Relaxed surfaces of BiInTe (Pnma)

Miller indices refer to the conventional cell with roughly a = 17.3 Å, b = 4.4 Å, c = 5.7 Å. A slab's termination, or an adsorbate's site, needn't be the most stable one. Unless it was free, the lattice is the bulk crystal's, which may come from another functional.

A (001) slab (8 Bi, 8 In and 8 Te atoms), relaxed in r2SCAN+rVV10 with the first 12 atoms held:
24
Lattice="4.4143 0 0 0 17.417 0 0 0 27.7091" pbc="T T F"
Bi 1.104 8.147 11.614
In 3.311 11.667 11.779
Te 1.104 3.028 12.39
Te 3.311 14.389 12.623
In 1.104 5.75 13.234
Bi 3.311 9.27 13.399
Bi 3.311 0.561 14.31
In 1.104 14.458 14.475
Te 3.311 5.68 15.086
Te 1.104 11.737 15.319
In 3.311 2.959 15.93
Bi 1.104 16.856 16.095
Te 3.311 14.501 7.151
Bi 3.311 17.406 8.662
In 1.104 14.202 8.877
Te 1.104 11.58 9.937
Bi 1.104 16.562 10.617
In 3.311 2.216 10.669
In 3.311 10.924 17.04
Bi 1.104 7.853 17.092
Te 1.104 2.872 17.772
In 1.104 5.493 18.832
Bi 3.311 8.698 19.047
Te 3.311 5.792 20.559

A (201) slab (12 Bi, 12 In and 12 Te atoms), relaxed in r2SCAN+rVV10 with the first 12 atoms held:
36
Lattice="4.4143 0 0 0 20.486 0 0 0 27.8808" pbc="T T F"
Te 1.104 18.557 11.815
Bi 3.311 5.685 12.256
In 3.311 8.577 12.371
Te 3.311 1.745 12.711
In 1.104 12.369 13.194
In 3.311 19.473 13.426
Te 1.104 9.611 13.909
In 1.104 2.779 14.249
Bi 1.104 5.671 14.365
Te 3.311 13.285 14.806
Bi 1.104 16.394 15.139
Bi 3.311 18.288 16.066
Te 1.104 15.369 7.256
Bi 3.311 2.874 7.822
Te 3.311 19.222 8.004
In 1.104 10.381 8.277
In 3.311 5.604 8.672
In 3.311 16.35 8.653
Te 1.104 7.223 9.285
In 1.104 20.211 9.48
Bi 1.104 2.612 9.912
Te 3.311 10.57 10.391
Bi 1.104 13.621 10.532
Bi 3.311 15.505 11.47
Te 1.104 0.836 16.349
Bi 3.311 8.772 16.632
In 3.311 11.649 17.071
Te 3.311 4.263 17.346
In 1.104 15.311 17.868
In 1.104 5.914 17.971
In 3.311 1.459 18.084
Te 1.104 12.516 18.668
Bi 1.104 8.63 18.761
Bi 1.104 18.839 18.984
Te 3.311 16.203 19.514
Bi 3.311 20.369 20.47

A (101) slab (8 Bi, 8 In and 8 Te atoms), relaxed in r2SCAN+rVV10 with the first 14 atoms held:
24
Lattice="4.4143 0 0 0 18.2327 0 0 0 26.332" pbc="T T F"
In 3.311 4.637 10.41
In 1.104 16.786 10.77
Bi 3.311 11.511 11.277
Bi 1.104 1.323 11.609
Te 1.104 5.251 12.159
In 1.104 8.1 12.161
Te 1.104 14.436 12.381
Te 3.311 8.582 13.951
In 3.311 14.918 14.171
Te 3.311 17.767 14.173
Bi 3.311 3.462 14.723
Bi 1.104 11.506 15.055
In 3.311 6.232 15.562
In 1.104 0.148 15.922
Te 1.104 12.813 7.303
In 3.311 13.304 8.91
Te 3.311 16.253 9.043
Bi 3.311 1.775 9.537
Bi 1.104 9.95 9.879
Bi 3.311 13.068 16.453
Bi 1.104 3.01 16.795
Te 1.104 6.764 17.289
In 1.104 9.714 17.422
Te 3.311 10.205 19.029
